Relaxed structures: Pm-3m CsPbBr3(100) on P-1 Nb2Se9(001)

2 cells of CsPbBr3(100) on 1 of Nb2Se9(001), with [01-1] along [100]; the film is strained by +2.0% and −2.5% in the plane and +0.4% along its normal. The learned potential PET-MAD placed the film on the substrate, for up to three pairs of terminations. DFT then relaxed up to 6 Å on each side of the interface, with the rest of the substrate held and the rest of the film rigid, and the same atoms of each slab alone.

The interface (24 Br, 8 Cs, 12 Nb, 8 Pb and 54 Se atoms), relaxed in r2SCAN+rVV10:
106
Lattice="8.2038 0 0 -0.3284 8.3788 0 0 0 64" pbc="T T F"
Se 4.675 4.086 7.14
Se 6.632 2.851 7.185
Se 4.175 0.456 9.064
Se 1.272 1.839 9.22
Nb 5.068 2.656 9.184
Se 2.613 3.654 9.899
Se 7.257 2.112 10.461
Nb 2.874 1.456 11.377
Se 1.624 7.335 11.391
Se 5.158 2.912 11.733
Se 3.614 7.69 12.531
Se 0.768 2.373 12.663
Se 7.099 7.564 13.31
Nb 1.726 0.139 13.726
Se 2.809 2.484 13.85
Se 6.255 0.404 14.954
Se 1.556 6.188 15.146
Se 5.1 5.219 15.175
Se 7.135 4.107 15.265
Nb 7.185 6.673 15.908
Se 0.462 0.718 16.032
Se 2.603 8.114 16.052
Se 2.404 3.19 17.448
Se 4.873 2.207 17.468
Nb 6.026 4.631 17.592
Se 6.077 7.197 18.235
Se -0.092 6.084 18.324
Se 3.451 5.116 18.354
Se 7.284 2.521 18.546
Se 2.609 0.326 19.712
Nb 3.589 2.774 19.766
Se 6.09 3.762 20.185
Se 4.573 0.605 20.925
Se 1.398 3.684 20.909
Se 8.084 0.526 21.649
Nb 2.382 1.514 22.068
Se 3.361 3.963 22.122
Se 6.89 1.768 23.288
Se 5.734 6.583 23.51
Se 2.191 7.551 23.481
Se 7.77 5.47 23.599
Nb 7.82 8.036 24.242
Se 3.567 1.099 24.386
Se 1.097 2.082 24.367
Se 5.508 3.57 25.802
Se 3.039 4.553 25.783
Nb 6.661 5.995 25.927
Se 7.04 0.181 26.57
Se 4.086 6.48 26.688
Se 0.543 7.448 26.659
Se 7.919 3.884 26.881
Se 3.193 1.789 27.912
Nb 4.23 4.133 28.084
Se 6.732 5.107 28.525
Se 5.217 1.902 29.194
Se 2.03 4.936 29.375
Se 0.719 1.472 29.859
Nb 3.054 2.695 30.431
Se 4.048 5.143 30.517
Se 6.778 2.403 31.43
Se 3.302 0.395 31.659
Nb 0.786 1.288 32.363
Se 4.582 2.2 32.603
Se 1.784 3.406 32.863
Se 0.864 7.788 34.014
Se 7.327 0.481 34.083
Br 4.21 4.059 35.881
Pb 2.091 1.832 36.292
Pb 6.185 6.176 36.291
Br 0.058 4.121 36.538
Br 3.972 8.284 36.606
Br -0.125 8.282 37.551
Br 5.759 5.8 39.044
Cs 6.14 2.161 39.097
Br 2.497 2.415 39.051
Cs 2.11 6.039 39.151
Pb 2.169 2.012 42.003
Br 0.036 4.107 42.003
Br 4.138 4.107 42.003
Pb 6.107 6.201 42.003
Br -0.128 8.296 42.003
Br 3.974 8.296 42.003
Br 2.169 2.012 44.955
Cs 6.271 2.012 44.955
Cs 2.005 6.201 44.955
Br 6.107 6.201 44.955
Pb 2.169 2.012 47.908
Br 0.036 4.107 47.908
Br 4.138 4.107 47.908
Pb 6.107 6.201 47.908
Br -0.128 8.296 47.908
Br 3.974 8.296 47.908
Br 2.169 2.012 50.86
Cs 6.271 2.012 50.86
Cs 2.005 6.201 50.86
Br 6.107 6.201 50.86
Br 0.025 4.101 53.748
Br 4.129 4.114 53.716
Br -0.137 8.304 53.716
Br 3.963 8.29 53.748
Pb 2.165 2.019 53.931
Pb 6.103 6.208 53.931
Cs 6.27 2.011 56.194
Cs 2.004 6.2 56.194
Br 2.151 2.011 56.835
Br 6.089 6.201 56.835

The strained slab of Pm-3m CsPbBr3(100) alone (24 Br, 8 Cs and 8 Pb atoms), relaxed in r2SCAN+rVV10:
40
Lattice="8.2038 0 0 -0.3284 8.3788 0 0 0 34.56" pbc="T T F"
Br 4.073 4.162 6.837
Pb 2.126 2.013 7.116
Pb 6.098 6.243 7.11
Br -0.007 4.088 7.399
Br 3.974 8.318 7.477
Br -0.132 8.295 7.984
Cs 6.216 2.109 9.943
Br 2.451 2.383 9.894
Br 5.81 5.839 9.891
Cs 2.057 6.089 9.93
Pb 2.138 2.02 12.891
Br 0.005 4.115 12.891
Br 4.107 4.115 12.891
Pb 6.076 6.21 12.891
Br -0.159 8.304 12.891
Br 3.943 8.304 12.891
Br 2.138 2.02 15.843
Cs 6.24 2.02 15.843
Cs 1.974 6.21 15.843
Br 6.076 6.21 15.843
Pb 2.138 2.02 18.796
Br 0.005 4.115 18.796
Br 4.107 4.115 18.796
Pb 6.076 6.21 18.796
Br -0.159 8.304 18.796
Br 3.943 8.304 18.796
Br 2.138 2.02 21.748
Cs 6.24 2.02 21.748
Cs 1.974 6.21 21.748
Br 6.076 6.21 21.748
Br -0.005 4.109 24.636
Br 4.098 4.123 24.604
Br -0.168 8.312 24.604
Br 3.932 8.299 24.636
Pb 2.134 2.027 24.82
Pb 6.072 6.216 24.82
Cs 6.24 2.019 27.082
Cs 1.974 6.208 27.082
Br 2.121 2.02 27.723
Br 6.059 6.209 27.723

The interface (24 Br, 8 Cs, 12 Nb, 8 Pb and 54 Se atoms), relaxed in r2SCAN+rVV10:
106
Lattice="8.2038 0 0 -0.3284 8.3788 0 0 0 64" pbc="T T F"
Se 6.632 2.851 7.119
Se 4.675 4.086 7.074
Se 4.175 0.456 8.998
Nb 5.068 2.656 9.118
Se 1.272 1.839 9.153
Se 2.613 3.654 9.833
Se 7.257 2.112 10.394
Nb 2.874 1.456 11.311
Se 1.624 7.335 11.324
Se 5.158 2.912 11.666
Se 3.614 7.69 12.465
Se 0.768 2.373 12.596
Se 7.099 7.564 13.243
Nb 1.726 0.139 13.659
Se 2.809 2.484 13.784
Se 6.255 0.404 14.887
Se 5.1 5.219 15.109
Se 1.556 6.188 15.08
Se 7.135 4.107 15.198
Nb 7.185 6.673 15.841
Se 0.462 0.718 15.966
Se 2.603 8.114 15.985
Se 4.873 2.207 17.401
Se 2.404 3.19 17.382
Nb 6.026 4.631 17.526
Se 6.077 7.197 18.169
Se 3.451 5.116 18.287
Se -0.092 6.084 18.258
Se 7.284 2.521 18.48
Se 2.609 0.326 19.646
Nb 3.589 2.774 19.7
Se 6.09 3.762 20.119
Se 1.398 3.684 20.843
Se 4.573 0.605 20.859
Se 8.084 0.526 21.583
Nb 2.382 1.514 22.002
Se 3.361 3.963 22.056
Se 6.89 1.768 23.222
Se 5.734 6.583 23.444
Se 2.191 7.551 23.414
Se 7.77 5.47 23.533
Nb 7.82 8.036 24.176
Se 3.567 1.099 24.32
Se 1.097 2.082 24.3
Se 5.508 3.57 25.736
Se 3.039 4.553 25.716
Nb 6.661 5.995 25.86
Se 7.04 0.181 26.503
Se 4.086 6.48 26.622
Se 0.543 7.448 26.593
Se 7.919 3.884 26.814
Se 3.24 1.762 27.82
Nb 4.235 4.125 28.017
Se 6.733 5.114 28.457
Se 5.253 1.909 29.118
Se 2.024 4.899 29.309
Se 0.733 1.425 29.739
Nb 3.061 2.647 30.329
Se 4.035 5.103 30.465
Se 6.784 2.394 31.394
Se 3.332 0.326 31.515
Nb 0.791 1.148 32.218
Se 4.593 2.146 32.484
Se 1.802 3.24 32.84
Se 0.876 7.478 33.61
Se 7.323 0.105 33.851
Br 4.877 1.914 36.196
Br 0.569 5.112 36.26
Cs 5.086 5.642 36.483
Cs 1.209 1.555 36.603
Br 3.08 7.389 38.919
Br 7.101 8.163 39.048
Pb 4.968 1.541 39.08
Pb 0.682 5.637 39.093
Br 6.411 4.074 39.446
Br 2.478 3.277 39.485
Cs 0.7 1.505 42.146
Br 4.801 1.505 42.146
Br 0.535 5.694 42.146
Cs 4.637 5.694 42.146
Pb 4.801 1.505 45.098
Br 2.668 3.6 45.098
Br 6.77 3.6 45.098
Pb 0.535 5.694 45.098
Br 2.504 7.789 45.098
Br 6.606 7.789 45.098
Cs 0.7 1.505 48.05
Br 4.801 1.505 48.05
Br 0.535 5.694 48.05
Cs 4.637 5.694 48.05
Pb 4.801 1.505 51.003
Br 2.668 3.6 51.003
Br 6.77 3.6 51.003
Pb 0.535 5.694 51.003
Br 2.504 7.789 51.003
Br 6.606 7.789 51.003
Cs 0.707 1.497 53.972
Br 4.8 1.502 53.998
Br 0.534 5.691 53.998
Cs 4.645 5.686 53.972
Br 6.77 3.603 56.407
Br 2.504 7.793 56.407
Br 2.665 3.595 56.507
Br 6.603 7.785 56.507
Pb 4.801 1.513 56.836
Pb 0.535 5.702 56.836

The strained slab of Pm-3m CsPbBr3(100) alone (24 Br, 8 Cs and 8 Pb atoms), relaxed in r2SCAN+rVV10:
40
Lattice="8.2038 0 0 -0.3284 8.3788 0 0 0 34.56" pbc="T T F"
Br 4.897 1.708 6.948
Br 0.388 5.461 6.95
Cs 0.555 1.705 7.324
Cs 4.788 5.445 7.389
Pb 4.809 1.466 9.89
Pb 0.556 5.673 9.891
Br 3.043 7.26 9.898
Br 6.998 8.135 9.947
Br 2.34 3.215 10.01
Br 6.395 3.936 10.175
Cs 0.681 1.495 12.931
Br 4.783 1.495 12.931
Br 0.517 5.684 12.931
Cs 4.619 5.684 12.931
Pb 4.783 1.495 15.884
Br 2.65 3.59 15.884
Br 6.752 3.59 15.884
Pb 0.517 5.684 15.884
Br 2.486 7.779 15.884
Br 6.588 7.779 15.884
Cs 0.681 1.495 18.836
Br 4.783 1.495 18.836
Br 0.517 5.684 18.836
Cs 4.619 5.684 18.836
Pb 4.783 1.495 21.788
Br 2.65 3.59 21.788
Br 6.752 3.59 21.788
Pb 0.517 5.684 21.788
Br 2.486 7.779 21.788
Br 6.588 7.779 21.788
Cs 0.689 1.487 24.757
Br 4.782 1.492 24.783
Br 0.516 5.681 24.783
Cs 4.626 5.676 24.757
Br 6.752 3.593 27.192
Br 2.486 7.783 27.192
Br 2.647 3.585 27.292
Br 6.585 7.775 27.292
Pb 4.783 1.503 27.621
Pb 0.516 5.692 27.621
